Relaxed structures: R-3 La4Ti3O12(0001) on P63/mmc MoS2(0001)

1 cell of La4Ti3O12(0001) on 3 of MoS2(0001), with [1-210] along [1-100]; the film is strained by −0.9% and −0.9% in the plane and +0.8% along its normal. The learned potential PET-MAD placed the film on the substrate, for up to three pairs of terminations. DFT then relaxed up to 6 Å on each side of the interface, with the rest of the substrate held and the rest of the film rigid, and the same atoms of each slab alone.

The strained slab of R-3 La4Ti3O12(0001) alone (12 La, 36 O and 9 Ti atoms), relaxed in r2SCAN+rVV10:
57
Lattice="0 5.4989 0 -4.7622 -2.7494 0 0 0 38.4" pbc="T T F"
La -1.547 2.852 7.148
O -3.549 -1.486 7.195
O -1.551 0.538 7.195
O -4.302 1.256 7.197
Ti -3.134 0.102 7.996
La -4.721 -2.647 9.156
O -2.047 -1.129 9.336
O -4.742 -0.223 9.338
O -2.609 1.658 9.337
Ti -1.546 2.852 10.467
O -1.02 1.326 11.528
O -3.132 3.16 11.527
O -0.488 4.072 11.527
La -3.134 0.103 11.632
Ti -4.721 -2.646 12.827
O -4.203 -1.064 13.654
O -1.588 -0.241 13.655
O -3.609 1.612 13.655
La -1.547 2.853 13.958
La -3.133 0.104 15.669
O -1.072 1.341 15.974
O -3.092 3.198 15.973
O -0.476 4.019 15.973
Ti -4.72 -2.646 16.802
La -1.546 2.853 17.99
O -4.189 -1.121 18.109
O -1.544 -0.201 18.111
O -3.663 1.63 18.109
Ti -3.132 0.102 19.198
O -2.602 -1.423 20.286
O -4.723 0.404 20.285
O -2.08 1.326 20.287
La -4.721 -2.646 20.404
Ti -1.546 2.853 21.593
O -0.434 1.612 22.422
O -3.175 2.508 22.422
O -1.028 4.435 22.421
La -3.134 0.103 22.725
La -4.721 -2.645 24.436
O -2.659 -1.408 24.741
O -4.679 0.448 24.739
O -2.063 1.269 24.74
Ti -1.546 2.853 25.569
La -3.133 0.103 26.756
O -0.479 1.628 26.858
O -3.14 2.535 26.862
O -1.026 4.383 26.864
Ti -4.72 -2.647 27.922
O -3.653 -1.462 29.058
O -1.518 0.439 29.062
O -4.232 1.332 29.057
La -1.548 2.854 29.255
Ti -3.137 0.105 30.397
La -4.729 -2.644 31.233
O -1.971 -1.054 31.189
O -4.724 -0.328 31.186
O -2.717 1.695 31.187
